Relaxed surfaces of Ti4Si6SeS (Amm2)

Miller indices refer to the conventional cell with roughly a = 3.5 Å, b = 3.5 Å, c = 29.2 Å. A slab's termination, or an adsorbate's site, needn't be the most stable one. Unless it was free, the lattice is the bulk crystal's, which may come from another functional.

A (001) slab (1 S, 1 Se, 6 Si and 4 Ti atoms), relaxed in r2SCAN with the first 4 atoms held:
12
Lattice="3.4942 0 0 0 3.5165 0 0 0 27.317" pbc="T T F"
Ti 0 1.758 12.222
Si 1.747 0 12.821
Si 1.747 1.758 14.413
Ti 0 0 15.012
S 0 1.758 7.32
Ti 1.747 0 8.214
Si 0 0 10.223
Si 1.747 1.758 10.215
Si 1.747 0 17.025
Si 0 1.758 17.019
Ti 1.747 1.758 19.016
Se 0 0 20.08

A (115) slab (5 S, 5 Se, 30 Si and 20 Ti atoms), relaxed in r2SCAN with the first 20 atoms held:
60
Lattice="4.9573 0 0 1.1999 15.8171 0 0 0 25.276" pbc="T T F"
Si 2.4 15.121 10.738
Si 4.878 15.114 10.735
S 3.647 11.995 10.754
Ti 1.168 12.772 11.085
Ti 1.184 8.386 11.911
Si 2.431 6.048 12.262
Si 4.91 6.041 12.26
Se 3.663 9.243 12.276
Si 3.679 3.162 12.38
Ti 1.2 3.714 12.615
Ti 2.447 0.661 12.662
Si 4.926 1.212 12.897
S 1.184 11.024 13.034
Si 2.416 14.143 13.015
Si 4.894 14.15 13.018
Ti 3.663 11.801 13.365
Ti 3.679 7.415 14.191
Si 2.447 5.07 14.54
Si 4.926 5.077 14.543
Se 1.2 8.272 14.556
Se 3.647 11.145 7.465
Si 3.625 5.08 7.612
Si 2.411 8 7.656
Si 4.888 7.991 7.65
Ti 1.168 10.361 7.689
Si 4.938 3.176 8.075
Ti 1.166 5.64 8.095
Ti 2.456 2.617 8.203
Si 1.192 0.252 8.382
Si 3.687 0.25 8.402
S 1.166 12.907 8.506
Ti 3.641 13.597 8.959
Ti 3.655 9.382 9.676
Si 2.425 7.023 9.927
Si 4.901 7.028 9.933
Si 1.175 4.035 10.042
Se 1.177 10.228 10.111
Ti 3.683 4.674 10.291
Ti 4.924 1.658 10.397
Si 2.447 2.13 10.619
Si 1.198 2.253 14.662
Ti 3.679 2.714 14.867
Ti 6.122 15.532 14.978
Si 2.473 0.348 15.225
S 3.669 10.071 15.168
Si 2.42 13.198 15.342
Si 4.901 13.195 15.335
Ti 1.189 10.862 15.54
Ti 1.206 6.513 16.378
Si 2.456 4.075 16.898
Si 4.919 4.08 16.871
Se 3.681 7.235 16.976
Ti 1.191 1.733 17.075
Si 3.669 1.21 17.199
Ti 3.675 14.581 17.172
Ti 3.678 9.902 17.455
S 1.197 9.228 17.573
Si 2.435 12.245 17.628
Si 4.915 12.257 17.626
Si 1.214 15.107 17.657

A (117) slab (5 S, 5 Se, 30 Si and 20 Ti atoms), relaxed in r2SCAN with the first 14 atoms held:
60
Lattice="4.9573 0 0 -1.2945 16.9423 0 0 0 24.3539" pbc="T T F"
Se 3.631 12.437 10.617
S 1.153 14.1 11.608
Si 3.679 0.25 12.009
Si 1.2 0.256 12.013
Ti -0.047 2.611 11.973
Si 1.184 5.127 12.031
Ti 3.631 14.825 12.04
Si 2.431 3.126 12.281
Ti 3.663 5.643 12.338
Si -0.063 8.003 12.302
Si 2.416 7.997 12.299
Ti 3.647 10.368 12.269
Se 1.168 11.168 12.746
S 3.647 12.831 13.737
S 1.131 16.725 7.483
Si 1.137 7.674 7.569
Si 1.199 2.842 7.699
Si 3.648 2.851 7.659
Ti -0.039 5.196 7.823
Si 2.44 5.71 7.768
Si 2.393 10.466 7.95
Ti 4.91 0.385 7.99
Si -0.084 10.473 7.951
Ti 3.633 8.114 8.117
Ti 3.629 12.764 8.233
Se 1.15 13.507 8.199
S 3.622 15.345 9.407
Si 3.637 6.305 9.847
Si 1.189 1.575 9.879
Si 3.674 1.586 9.873
Ti 2.433 3.922 9.874
Ti 1.142 16.067 9.869
Si -0.045 4.34 10.143
Si -0.07 9.26 10.119
Si 2.408 9.264 10.125
Ti 1.188 6.898 10.171
Ti 1.159 11.608 10.161
Ti 2.426 1.358 14.136
Ti 1.156 13.61 14.106
Si 3.66 3.914 14.175
Si -0.092 15.947 14.183
Si 2.387 15.949 14.188
Ti 1.182 4.318 14.428
Si -0.022 1.944 14.454
Si -0.059 6.656 14.458
Si 2.427 6.666 14.453
Ti 1.177 9.084 14.467
Se 3.655 9.885 14.993
S 1.166 11.842 15.971
Ti 3.644 12.479 15.989
Ti 4.931 0.152 16.19
Ti 3.665 7.765 16.414
Si -0.076 14.763 16.365
Si 2.399 14.75 16.37
Si 1.175 2.543 16.54
Ti 3.652 3.019 16.485
Si 2.414 5.352 16.613
Si 2.468 0.565 16.734
Si -0.03 5.342 16.658
Se 1.189 8.469 17.04

A (113) slab (5 S, 5 Se, 30 Si and 20 Ti atoms), relaxed in r2SCAN with the first 24 atoms held:
60
Lattice="4.9573 0 0 -1.263 15.0203 0 0 0 26.1974" pbc="T T F"
Si -0.016 3.908 10.938
Si 2.463 3.914 10.939
S 1.216 8.951 10.947
Ti 3.694 9.769 11.156
Si 3.71 1.08 11.495
Ti 1.231 1.661 11.643
Ti 1.216 13.671 12.153
Si 3.694 14.252 12.301
Ti 3.71 5.559 12.639
Se 1.231 6.462 12.869
Si -0.016 11.417 12.856
Si 2.463 11.424 12.858
Si 0 3.301 13.341
Si 2.479 3.294 13.339
S 3.71 8.337 13.349
Ti 1.231 9.155 13.558
Si 1.247 0.466 13.896
Ti 3.726 1.048 14.044
Ti 3.71 13.057 14.554
Si 1.231 13.638 14.703
Ti 1.247 4.946 15.04
Se 3.726 5.848 15.271
Si 0 10.81 15.259
Si 2.479 10.803 15.258
Si 4.911 0.423 7.382
Ti 1.18 14.848 7.484
Se 1.226 7.593 7.829
Si -0.052 12.604 7.992
Si 2.451 12.603 7.982
Ti 3.706 6.839 8.169
Si -0.003 4.526 8.519
Si 2.458 4.508 8.528
S 3.699 9.494 8.581
Si 1.244 1.805 8.801
Ti 1.212 10.24 8.922
Ti 3.729 2.25 9.222
Ti 3.673 14.312 9.788
Si 1.164 14.926 9.923
Ti 1.223 6.189 10.292
Si 2.447 12.043 10.403
Si -0.031 12.05 10.408
Se 3.703 7.103 10.58
S 1.238 7.706 15.602
Si 0.013 2.666 15.801
Si 2.495 2.671 15.804
Ti 3.716 8.548 15.841
Si 2.512 14.815 16.276
Ti 1.265 0.394 16.403
Ti 1.213 12.477 16.965
Ti 3.729 4.41 17.352
Si 3.698 12.901 17.384
Si -0.017 10.216 17.678
Si 2.482 10.231 17.665
Se 1.245 5.197 17.837
Ti 1.231 7.903 17.889
S 3.715 7.225 18.104
Si 0.029 2.06 18.216
Si 2.485 2.06 18.227
Ti 2.493 14.847 18.718
Si 0.025 14.283 18.814

A (113) slab (5 S, 5 Se, 30 Si and 20 Ti atoms), relaxed in r2SCAN with the first 23 atoms held:
60
Lattice="4.9573 0 0 -1.263 15.0203 0 0 0 26.3689" pbc="T T F"
Se 1.2 7.689 11.126
Si -0.047 12.644 11.113
Si 2.431 12.651 11.115
Si -0.032 4.528 11.598
Si 2.447 4.521 11.596
S 3.679 9.564 11.606
Ti 1.2 10.382 11.815
Si 1.216 1.694 12.153
Ti 3.694 2.275 12.301
Ti 3.679 14.284 12.811
Si 1.2 14.865 12.96
Ti 1.216 6.173 13.297
Se 3.694 7.075 13.528
Si -0.032 12.037 13.516
Si 2.447 12.03 13.515
Si -0.016 3.908 13.998
Si 2.463 3.914 13.999
S 1.216 8.951 14.007
Ti 3.694 9.769 14.216
Si 3.71 1.08 14.554
Ti 1.231 1.661 14.703
Ti 1.216 13.671 15.213
Si 3.694 14.252 15.361
Si 1.164 2.829 7.196
Ti 3.661 3.403 7.614
Si 2.473 1.022 7.93
Ti -0.013 0.506 8.127
Se 3.678 8.246 8.423
Si 2.414 13.226 8.639
Ti 1.199 7.476 8.743
Si -0.054 13.225 8.668
Si -0.035 5.157 9.105
Si 2.445 5.158 9.116
S 1.197 10.137 9.233
Ti 3.669 10.877 9.582
Si 3.676 2.193 9.755
Ti 1.227 2.856 9.897
Ti 1.19 14.914 10.42
Si -0.019 0.382 10.582
Ti 3.681 6.801 10.905
Ti 3.701 5.568 15.747
Se 1.22 6.452 15.927
Si -0.028 11.424 15.949
Si 2.455 11.436 15.962
S 3.696 8.321 16.256
Si -0.013 3.276 16.407
Si 2.458 3.277 16.393
Ti 1.216 9.156 16.505
Ti 3.662 0.986 17.061
Si 1.176 0.509 17.324
Ti 3.706 13.083 17.562
Si 1.232 13.64 17.911
Ti 1.224 4.932 18.015
Si -0.001 10.847 18.352
Si 2.465 10.827 18.374
Se 3.702 5.774 18.489
Ti 3.704 8.503 18.542
Si -0.007 2.58 18.731
Si 2.463 2.627 18.723
S 1.22 7.853 18.758

A (111) slab (5 S, 5 Se, 30 Si and 20 Ti atoms), relaxed in r2SCAN with the first 20 atoms held:
60
Lattice="4.9573 0 0 1.2314 14.6055 0 0 0 26.3913" pbc="T T F"
Ti 1.247 13.007 11.225
Si 3.726 13.605 11.276
Si 2.494 3.184 11.632
Si 4.973 3.178 11.632
Si 2.494 10.907 12.29
Si 4.973 10.9 12.289
Si 3.742 0.48 12.646
Ti 1.263 1.077 12.697
Ti 3.742 5.086 13.038
Se 1.263 6.014 13.117
S 3.742 7.943 13.281
Ti 1.263 8.784 13.353
Ti 3.742 12.797 13.695
Si 1.263 13.395 13.746
Si 2.51 2.967 14.101
Si 4.989 2.974 14.102
Si 2.51 10.689 14.759
Si 4.989 10.697 14.76
Si 1.279 0.269 15.115
Ti 3.757 0.867 15.166
Si 4.952 11.263 7.423
Si 2.466 11.383 7.413
Si 3.714 0.841 7.595
Ti 1.239 1.45 7.875
Se 1.237 6.354 7.947
Ti 3.712 5.661 8.409
S 3.713 8.32 8.4
Si 1.298 13.65 8.421
Ti 1.239 9.133 8.612
Ti 3.773 13.242 8.785
Si 2.485 3.414 9.069
Si 4.954 3.417 9.091
Si 2.491 11.103 9.828
Si 4.97 11.116 9.833
Si 1.19 0.579 10.152
Ti 3.707 1.278 10.243
Ti 1.251 5.324 10.593
Se 3.73 6.253 10.751
S 1.251 8.115 10.836
Ti 3.725 8.968 10.899
Ti 1.277 4.893 15.552
Se 3.752 5.795 15.585
S 1.274 7.693 15.61
Ti 3.753 8.554 15.739
Ti 1.298 12.597 16.139
Si 3.815 13.289 16.233
Si 4.989 2.744 16.575
Si 2.516 2.755 16.578
Si 2.518 10.471 17.306
Si 5.007 10.466 17.286
Ti 1.236 0.599 17.608
Ti 1.29 8.208 17.837
Ti 3.759 4.648 17.898
Si 3.712 0.206 17.98
Se 1.282 5.545 18.238
S 3.761 7.58 18.174
Ti 3.769 12.416 18.51
Si 1.292 12.997 18.79
Si 2.532 2.432 18.993
Si 4.998 2.508 18.987

A (110) slab (9 S, 9 Se, 54 Si and 36 Ti atoms), relaxed in r2SCAN:
108
Lattice="4.9573 0 0 0 29.1057 0 0 0 24.6144" pbc="T T F"
Se 0.014 20.806 7.131
Si 2.501 15.262 7.223
Si 0.018 28.387 7.228
Si 2.499 3.32 7.382
Si 0.027 3.404 7.401
Si 2.502 11.105 7.426
Si 0.022 11.215 7.403
S 2.495 22.866 7.428
Ti 0.022 15.885 7.458
Ti 2.496 27.777 7.469
Ti 2.488 20.15 7.663
Ti 0.008 23.491 7.795
Si 1.323 1.014 8.198
Si 3.808 13.539 8.204
Se 3.742 6.361 8.4
Si 1.263 17.954 8.469
Si 3.728 17.954 8.478
Si 1.248 25.716 8.499
Si 3.738 25.716 8.494
Ti 3.8 1.377 8.609
S 1.261 8.257 8.632
Ti 1.326 13.179 8.613
Ti 1.266 5.45 8.675
Ti 3.746 9.085 8.791
Si 0.036 3.429 9.823
Si 2.514 3.44 9.816
Si 0.041 11.138 9.836
Si 2.515 11.149 9.843
Si 4.926 15.221 9.805
Ti 2.484 15.914 9.817
Ti 0.021 19.963 9.846
Ti 0.002 27.762 9.825
Si 2.445 28.456 9.811
Se 2.502 20.925 9.943
Ti 2.499 23.707 9.923
S 0.023 22.814 9.966
Ti 1.275 1.442 11.038
Ti 3.747 5.479 11.014
Ti 3.755 13.141 11.037
Si 1.262 17.912 11.028
Si 3.743 17.907 11.026
Si 1.26 25.776 11.039
Si 3.742 25.769 11.041
Si 3.764 0.821 11.082
Se 1.268 6.362 11.081
S 3.747 8.252 11.096
Ti 1.269 9.093 11.06
Si 1.287 13.762 11.082
Si 0.032 3.439 12.307
Si 2.51 3.43 12.307
Si 0.032 11.162 12.307
Si 2.51 11.153 12.307
Si 2.51 15.393 12.307
Ti 0.032 15.913 12.307
Ti 2.51 19.902 12.307
Se 0.032 20.855 12.307
S 2.51 22.895 12.307
Ti 0.032 23.74 12.307
Ti 2.51 27.77 12.307
Si 0.032 28.299 12.307
Si 1.257 0.821 13.533
Se 3.752 6.362 13.534
S 1.274 8.252 13.518
Si 3.733 13.762 13.532
Ti 3.745 1.442 13.576
Ti 1.273 5.479 13.6
Ti 3.752 9.093 13.555
Ti 1.265 13.141 13.578
Si 1.277 17.907 13.589
Si 3.759 17.912 13.586
Si 1.278 25.769 13.573
Si 3.76 25.776 13.576
S 0.04 22.814 14.648
Se 2.518 20.925 14.672
Ti 2.522 23.707 14.691
Si 0.027 3.429 14.792
Si 2.506 3.44 14.798
Si 0.022 11.138 14.778
Si 2.505 11.149 14.772
Si 0.094 15.221 14.81
Ti 2.537 15.914 14.798
Ti 0.042 19.963 14.768
Ti 0.061 27.762 14.79
Si 2.575 28.456 14.803
Ti 1.275 9.085 15.824
Ti 3.754 5.45 15.939
Ti 1.22 1.377 16.006
S 3.759 8.257 15.982
Ti 3.694 13.179 16.001
Si 1.292 17.954 16.137
Si 3.757 17.954 16.145
Si 1.283 25.716 16.121
Si 3.772 25.716 16.115
Se 1.279 6.361 16.214
Si 3.697 1.014 16.416
Si 1.213 13.539 16.41
Ti 0.055 23.491 16.82
Ti 2.532 20.15 16.952
Ti 2.525 27.777 17.146
Si 2.521 3.32 17.233
Si 0.036 3.404 17.214
Si 2.519 11.105 17.188
Si 0.041 11.215 17.211
Ti 0.041 15.885 17.156
S 2.525 22.866 17.187
Si 2.519 15.262 17.391
Si 0.045 28.387 17.387
Se 0.049 20.806 17.483

A (124) slab (7 S, 7 Se, 42 Si and 28 Ti atoms), relaxed in r2SCAN with the first 30 atoms held:
84
Lattice="7.8531 0 0 -2.3719 14.8855 0 0 0 25.0498" pbc="T T F"
Si 3.129 3.82 10.653
Ti -1.595 13.848 10.897
Ti 1.555 5.957 10.994
Ti 3.907 9.75 10.978
Ti 7.056 1.855 11.076
Si 2.332 11.884 11.32
Si 5.481 3.977 11.419
Si 0.757 14.599 11.536
S 3.907 6.947 11.581
Se 6.259 9.004 11.939
Si 1.555 1.433 11.966
Si 4.684 12.055 12.083
Si -0.02 4.149 12.183
Ti 3.109 14.177 12.427
Ti 6.259 6.286 12.523
Ti 0.757 10.079 12.508
Ti 3.907 2.184 12.605
Si -0.817 12.213 12.849
Si 2.332 4.306 12.949
Si 7.833 0.042 13.066
S 0.757 7.276 13.111
Si 6.259 1.762 13.496
Se 3.109 9.333 13.469
Si 1.535 12.384 13.613
Si 4.684 4.478 13.712
Ti 5.461 10.408 14.038
Ti -0.04 14.506 13.957
Ti 0.757 2.513 14.135
Ti 3.109 6.615 14.053
Si 3.887 12.542 14.379
Se 0.056 8.045 7.201
Si 3.338 0.169 7.312
Si -1.507 11.358 7.455
Si 1.552 3.273 7.653
Ti 4.673 13.152 7.927
Ti 5.407 1.208 8.13
Ti 2.188 8.899 8.223
Si 0.749 11.17 8.243
Si -0.737 13.794 8.23
Si 3.898 3.355 8.309
Ti 0.217 5.56 8.266
Si 0.059 0.768 8.609
S 2.436 6.302 8.603
Se 4.679 8.401 8.662
Si 3.095 11.371 8.917
Si 6.265 3.587 8.966
Ti -0.829 9.385 9.444
Ti 1.587 13.52 9.39
Ti 2.355 1.52 9.534
Ti 4.642 5.725 9.646
Si 5.47 11.528 9.745
Si 0.779 3.64 9.898
Si 3.933 14.378 9.963
S -0.841 6.679 10.092
Si 4.69 1.134 10.472
Se 1.521 8.656 10.523
Si -0.024 11.714 10.522
Si 7.045 4.632 14.5
S 5.5 7.627 14.5
Si 4.698 0.337 14.565
Se 0.003 9.635 14.968
Si 3.083 1.986 15.062
Si -1.609 12.717 15.15
Si 1.554 4.817 15.284
Ti 2.337 10.705 15.443
Ti 0.01 6.957 15.534
Ti 4.668 14.85 15.488
Ti 5.433 2.83 15.639
Si 3.932 4.968 16.105
Si 0.748 12.811 16.089
S 2.396 7.86 16.197
Si 1.473 0.717 16.417
Se 4.498 10.092 16.64
Ti 4.838 7.433 16.681
Si 3.114 13.061 16.735
Si -0.102 2.587 16.802
Si 6.284 5.173 16.772
Ti 3.975 0.303 16.911
Ti -1.019 10.882 16.867
Ti 2.351 3.204 17.103
Si 5.469 13.153 17.387
Si 0.68 5.002 17.577
S -0.947 8.275 17.57
Si 6.064 1.3 17.727

A (115) slab (5 S, 5 Se, 30 Si and 20 Ti atoms), relaxed in r2SCAN with the first 23 atoms held:
60
Lattice="4.9573 0 0 1.1999 15.8171 0 0 0 25.9979" pbc="T T F"
Ti 3.647 9.357 11.442
Si 2.416 7.012 11.79
Si 4.894 7.019 11.793
Se 1.168 10.214 11.806
Si 1.184 4.133 11.911
Ti 3.663 4.685 12.146
Ti 4.91 1.632 12.193
Si 2.431 2.183 12.428
Si 2.4 15.121 12.549
Si 4.878 15.114 12.546
S 3.647 11.995 12.565
Ti 1.168 12.772 12.896
Ti 1.184 8.386 13.722
Si 2.431 6.048 14.073
Si 4.91 6.041 14.071
Se 3.663 9.243 14.087
Si 3.679 3.162 14.191
Ti 1.2 3.714 14.426
Ti 2.447 0.661 14.473
Si 4.926 1.212 14.708
S 1.184 11.024 14.845
Si 2.416 14.143 14.826
Si 4.894 14.15 14.829
Si 1.153 6.022 7.186
Si 2.448 4.109 7.627
Ti 4.92 3.619 7.747
Ti 3.645 6.503 7.67
Si 1.186 1.283 7.929
Si 3.638 1.294 7.883
S 3.629 14.057 8.103
Ti 1.145 14.71 8.535
Se 3.647 11.015 9.274
Si 2.415 7.976 9.427
Si 4.898 7.976 9.422
Ti 1.17 10.259 9.41
Si 3.648 5.002 9.621
Ti 2.426 2.638 9.931
Ti 1.2 5.61 9.861
Si 3.669 0.329 10.242
Si 4.91 3.078 10.152
S 1.161 12.934 10.205
Si 1.188 0.317 10.255
Ti 3.633 13.713 10.561
Ti 3.654 11.833 15.1
Ti 3.667 7.391 16.075
Si 2.429 5.009 16.317
Si 4.912 5.004 16.325
Se 1.185 8.257 16.526
Ti 3.637 2.656 16.639
Ti 6.134 15.561 16.687
Si 1.151 2.164 16.85
Si 2.46 0.184 17.123
Ti 1.182 10.971 17.124
S 3.659 10.336 17.204
Si 2.439 13.281 17.157
Si 4.897 13.258 17.18
Ti 1.185 6.265 18.182
Si 4.912 3.945 18.524
Si 2.42 3.961 18.516
Se 3.663 7.062 18.7

A (102) slab (4 S, 4 Se, 24 Si and 16 Ti atoms), relaxed in r2SCAN with the first 18 atoms held:
48
Lattice="3.4942 0 0 -1.7471 14.9717 0 0 0 28.2627" pbc="T T F"
Si 1.747 14.609 11.755
Ti 0 6.094 12.003
Si 0 12.08 12.366
Si 1.747 4.126 12.479
Ti 1.747 10.115 12.841
Si 0 1.597 13.09
S 1.747 7.328 13.514
Ti 0 14.439 13.605
Si 1.747 12.486 14.077
Si 0 4.547 14.186
Ti 1.747 2.593 14.658
Se 0 9.623 14.768
Si 0 0.463 15.173
Ti 0 6.92 15.421
Si 0 12.906 15.784
Si 1.747 4.952 15.897
Ti 1.747 10.941 16.259
Si 0 2.423 16.508
Si 0 3.141 7.375
Se 0 7.919 7.827
Ti 1.747 1.106 7.886
Si 1.747 14.075 8.076
Ti 0 5.482 8.864
Si 0 11.245 8.913
Si 1.747 3.433 9.005
Ti 1.747 9.15 9.393
Si 0 0.785 9.677
Ti 0 13.632 10.091
S 1.747 6.566 10.197
Si 1.747 11.633 10.559
Si 0 3.729 10.798
Ti 1.747 1.79 11.241
Se 0 8.794 11.345
S 1.747 8.155 16.908
Ti 1.747 0.262 17.032
Si 1.747 13.289 17.492
Si 0 5.379 17.696
Se 0 10.41 18.086
Ti 1.747 3.388 18.161
Si 0 1.277 18.59
Ti 0 7.85 18.814
Si 1.747 5.755 19.345
Si 0 13.605 19.288
Ti 1.747 11.58 19.499
Si 0 2.976 20.178
S 1.747 9.055 20.219
Ti 1.747 0.976 20.385
Si 1.747 13.924 20.921
